Relaxed point defects in Zn3Te2Se (Cc)

Each is one defect in a periodic cell, named by the atoms that it adds and removes. Nearby atoms may have rearranged, and its site needn't be the most stable one. Unless it was free, the lattice is the bulk crystal's, which may come from another functional.

One interstitial Zn atom (Se16Te32Zn49, charge +2), relaxed in r2SCAN+rVV10:
97
Lattice="-4.8312 0 13.703 7.2686 -12.5894 -0.0009 7.2686 12.5894 -0.0009" pbc="T T T"
Zn 3.72 3.28 0.046
Zn 7.339 -7.255 0.055
Zn 7.251 -3.032 0.105
Zn 3.891 -1.255 0.061
Zn 11.034 -1.077 0.121
Zn 10.665 3.281 0.055
Zn 7.394 5.246 0.109
Zn 7.235 9.553 0.112
Te 6.039 -9.509 0.904
Se 6.125 -1.01 0.949
Se 13.348 -1.039 0.945
Te 2.471 1.021 0.899
Te 6.131 3.098 0.945
Se 9.709 5.311 0.949
Se 9.72 -7.303 0.974
Te 6.067 -5.208 0.969
Te 2.439 -3.21 0.951
Te 9.714 -3.195 0.957
Te 9.729 1.036 0.962
Te 6.097 7.344 0.958
Zn 1.272 3.214 1.792
Zn 6.069 -0.965 3.427
Zn 9.685 5.336 3.428
Zn 6.045 11.621 3.417
Zn 2.483 5.426 3.546
Zn 5.967 -9.595 3.606
Zn 6.204 -5.243 3.59
Zn 2.418 -3.302 3.563
Zn 9.679 -3.278 3.57
Zn 2.62 0.953 3.601
Zn 9.828 1.046 3.591
Zn 6.055 3 3.551
Zn 6.214 7.349 3.582
Te 4.886 -7.361 4.37
Se 8.515 -5.273 4.406
Te 4.894 -3.114 4.365
Te 1.238 -1.097 4.363
Te 8.523 -1.073 4.37
Se 4.916 0.994 4.371
Se 12.152 0.974 4.379
Te 1.273 3.148 4.434
Te 8.527 3.179 4.371
Te 4.928 5.215 4.388
Se 8.532 7.29 4.371
Te 4.89 9.468 4.363
Zn 1.22 -5.348 6.85
Zn 4.84 -11.644 6.859
Zn 8.499 -5.325 6.89
Zn 4.856 0.916 6.85
Zn 4.981 -7.36 6.995
Zn 4.833 -3.015 6.973
Zn 1.373 -1.071 6.984
Zn 8.636 -1.052 6.989
Zn 8.453 3.281 6.978
Zn 5.005 5.259 7.013
Zn 4.834 9.579 6.971
Zn 1.2 3.29 7.223
Te 3.671 -9.487 7.782
Se 7.301 -7.273 7.806
Te 3.686 -5.229 7.78
Te 0.047 -3.189 7.783
Te 7.312 -3.175 7.791
Se 3.68 -1.014 7.795
Se 10.952 -1.009 7.792
Te 0.042 1.041 7.789
Te 7.314 1.062 7.781
Te 3.714 3.101 7.786
Se 7.322 5.294 7.8
Te 3.691 7.368 7.797
Zn 3.639 -0.951 10.268
Zn 0.011 5.36 10.284
Zn 7.271 5.365 10.268
Zn 3.62 11.613 10.262
Zn 3.617 -9.586 10.389
Zn 3.782 -5.227 10.393
Zn -0.003 -3.29 10.39
Zn 7.259 -3.277 10.393
Zn 0.167 1.042 10.412
Zn 7.406 1.02 10.394
Zn 3.622 3.009 10.399
Zn 3.798 7.34 10.41
Te 2.475 -7.362 11.182
Se 6.097 -5.289 11.209
Te 2.472 -3.11 11.208
Te -1.172 -1.066 11.194
Te 6.095 -1.078 11.218
Se 2.478 1.003 11.217
Se 9.734 0.992 11.191
Te -1.161 3.18 11.175
Te 6.119 3.179 11.191
Te 2.473 5.222 11.206
Se 6.111 7.304 11.224
Te 2.472 9.46 11.213
Zn 2.378 -11.733 13.625
Zn -1.207 -5.35 13.685
Zn 6.123 -5.247 13.651
Zn 2.447 0.937 13.682

Te in place of one Zn atom (Se16Te33Zn47, charge +2), relaxed in r2SCAN+rVV10:
96
Lattice="-4.8312 0 13.703 7.2686 -12.5894 -0.0009 7.2686 12.5894 -0.0009" pbc="T T T"
Zn 7.318 -2.938 0.086
Zn 11.065 -1.058 0.116
Zn 3.796 -1.034 0.113
Zn 3.718 3.205 0.104
Zn 10.688 3.264 0.059
Zn 7.371 5.246 0.11
Zn 7.274 9.595 0.109
Te 7.443 -7.377 0.168
Te 9.756 -3.184 0.947
Te 2.478 -3.148 0.941
Te 2.473 1.072 0.944
Te 6.161 3.081 0.947
Se 9.691 5.29 0.945
Te 5.89 -9.695 0.977
Te 5.927 -5.067 0.993
Se 6.102 -1.012 0.951
Se 13.373 -1.011 0.954
Te 9.719 1.018 0.957
Te 6.162 7.391 0.96
Se 2.858 5.312 1.067
Zn 6.068 -0.938 3.43
Zn 9.681 5.344 3.43
Zn 6.072 11.636 3.435
Zn 2.486 5.356 3.538
Zn 6.046 -9.573 3.65
Zn 2.404 -3.284 3.553
Zn 9.704 -3.268 3.56
Zn 2.581 1.038 3.57
Zn 9.844 1.045 3.584
Zn 6.054 2.998 3.554
Zn 6.214 7.349 3.583
Zn 6.22 -5.253 3.668
Te 1.274 3.184 4.348
Te 4.879 -7.363 4.376
Se 8.549 -5.28 4.37
Te 4.893 -3.106 4.357
Te 1.265 -1.069 4.361
Te 8.53 -1.072 4.361
Se 4.895 1.002 4.368
Se 12.165 0.994 4.382
Te 8.538 3.18 4.36
Te 4.944 5.218 4.405
Se 8.538 7.3 4.371
Te 4.907 9.481 4.364
Zn 1.214 -5.333 6.845
Zn 4.852 0.943 6.845
Zn 4.856 -11.657 6.86
Zn 8.487 -5.346 6.855
Zn 5.009 -7.346 7.008
Zn 4.846 -3 6.978
Zn 8.641 -1.053 6.976
Zn 1.373 -1.049 6.979
Zn 1.192 3.277 6.967
Zn 8.459 3.264 6.968
Zn 4.984 5.237 7.018
Zn 4.837 9.583 6.973
Te 3.681 -9.476 7.781
Se 7.324 -7.302 7.788
Te 3.687 -5.228 7.783
Te 0.053 -3.176 7.781
Te 7.324 -3.181 7.775
Se 3.686 -1.007 7.791
Se 10.952 -1.006 7.793
Te 0.052 1.066 7.779
Te 7.316 1.056 7.779
Te 3.673 3.1 7.776
Se 7.322 5.289 7.777
Te 3.681 7.369 7.777
Zn 7.104 5.351 10.213
Zn 3.652 -0.93 10.259
Zn 0.021 5.353 10.257
Zn 3.65 11.629 10.26
Zn 3.685 -9.671 10.379
Zn 3.848 -5.145 10.389
Zn -0.018 -3.256 10.383
Zn 7.265 -3.263 10.379
Zn 0.163 1.042 10.392
Zn 7.411 1.024 10.388
Zn 3.586 3.003 10.38
Zn 3.739 7.355 10.387
Te 2.435 -7.355 10.985
Se 6.132 -5.282 11.217
Te 2.466 -3.092 11.2
Te -1.162 -1.056 11.21
Te 6.102 -1.073 11.213
Se 2.469 0.995 11.221
Se 9.731 0.99 11.209
Te -1.138 3.188 11.209
Te 6.079 3.157 11.184
Te 2.467 5.225 11.207
Se 6.073 7.327 11.191
Te 2.47 9.49 11.212
Zn -1.374 -5.349 13.626
Zn 2.493 -11.733 13.657
Zn 6.189 -5.252 13.673
Zn 2.447 0.919 13.684
